Relaxed structures: P63/mmc WSe2(0001) on P-3m1 Ge2Sb2Te5(0001)

7 cells of WSe2(0001) on 4 of Ge2Sb2Te5(0001), with [1-540] along [11-20]; the film is strained by −2.8% and −2.8% in the plane and +1.8% along its normal. The learned potential PET-MAD placed the film on the substrate, for up to three pairs of terminations. DFT then relaxed up to 6 Å on each side of the interface, with the rest of the substrate held and the rest of the film rigid, and the same atoms of each slab alone.

The strained slab of P63/mmc WSe2(0001) alone (56 Se and 28 W atoms), relaxed in r2SCAN+rVV10:
84
Lattice="8.4865 0 0 -4.2433 7.3495 0 0 0 38.4" pbc="T T F"
Se 4.934 0.618 7.461
Se -0.522 1.668 7.461
Se 2.509 2.718 7.461
Se 5.54 3.768 7.461
Se 0.085 4.818 7.461
Se 3.115 5.868 7.461
Se -2.34 6.917 7.461
W 6.751 0.268 9.159
W 1.296 1.318 9.159
W 4.326 2.368 9.159
W -1.129 3.418 9.159
W 1.902 4.468 9.159
W 4.933 5.518 9.159
W -0.523 6.568 9.159
Se 4.934 0.618 10.86
Se -0.522 1.668 10.86
Se 2.509 2.717 10.86
Se 5.54 3.767 10.86
Se 0.085 4.818 10.86
Se 3.116 5.868 10.86
Se -2.34 6.918 10.86
Se 6.748 0.267 14.169
Se 1.292 1.316 14.169
Se 4.323 2.366 14.169
Se -1.133 3.416 14.169
Se 1.898 4.466 14.169
Se 4.929 5.516 14.169
Se -0.526 6.566 14.169
W 4.929 0.617 15.868
W -0.527 1.667 15.868
W 2.504 2.717 15.868
W 5.535 3.767 15.868
W 0.079 4.817 15.868
W 3.11 5.867 15.868
W -2.345 6.917 15.868
Se 6.748 0.267 17.568
Se 1.292 1.317 17.568
Se 4.323 2.367 17.568
Se -1.132 3.417 17.568
Se 1.899 4.467 17.568
Se 4.929 5.517 17.568
Se -0.526 6.567 17.568
Se 4.93 0.618 20.826
Se -0.526 1.668 20.826
Se 2.505 2.718 20.826
Se 5.536 3.768 20.826
Se 0.08 4.818 20.826
Se 3.111 5.868 20.826
Se -2.344 6.918 20.826
W 6.749 0.268 22.525
W 1.293 1.318 22.525
W 4.324 2.368 22.525
W -1.131 3.418 22.525
W 1.9 4.468 22.525
W 4.931 5.518 22.525
W -0.525 6.568 22.525
Se 4.931 0.618 24.225
Se -0.525 1.668 24.225
Se 2.506 2.718 24.225
Se 5.537 3.768 24.225
Se 0.082 4.818 24.225
Se 3.113 5.867 24.225
Se -2.343 6.917 24.225
Se 6.752 0.255 27.557
Se 1.296 1.305 27.557
Se 4.327 2.355 27.557
Se -1.128 3.405 27.557
Se 1.903 4.455 27.557
Se 4.933 5.505 27.557
Se -0.522 6.555 27.557
W 4.933 0.607 29.253
W -0.523 1.657 29.253
W 2.508 2.707 29.253
W 5.539 3.757 29.253
W 0.084 4.807 29.253
W 3.115 5.857 29.253
W -2.341 6.907 29.253
Se 6.755 0.257 30.954
Se 1.3 1.307 30.954
Se 4.33 2.357 30.954
Se -1.125 3.407 30.954
Se 1.906 4.457 30.954
Se 4.937 5.507 30.954
Se -0.519 6.556 30.954
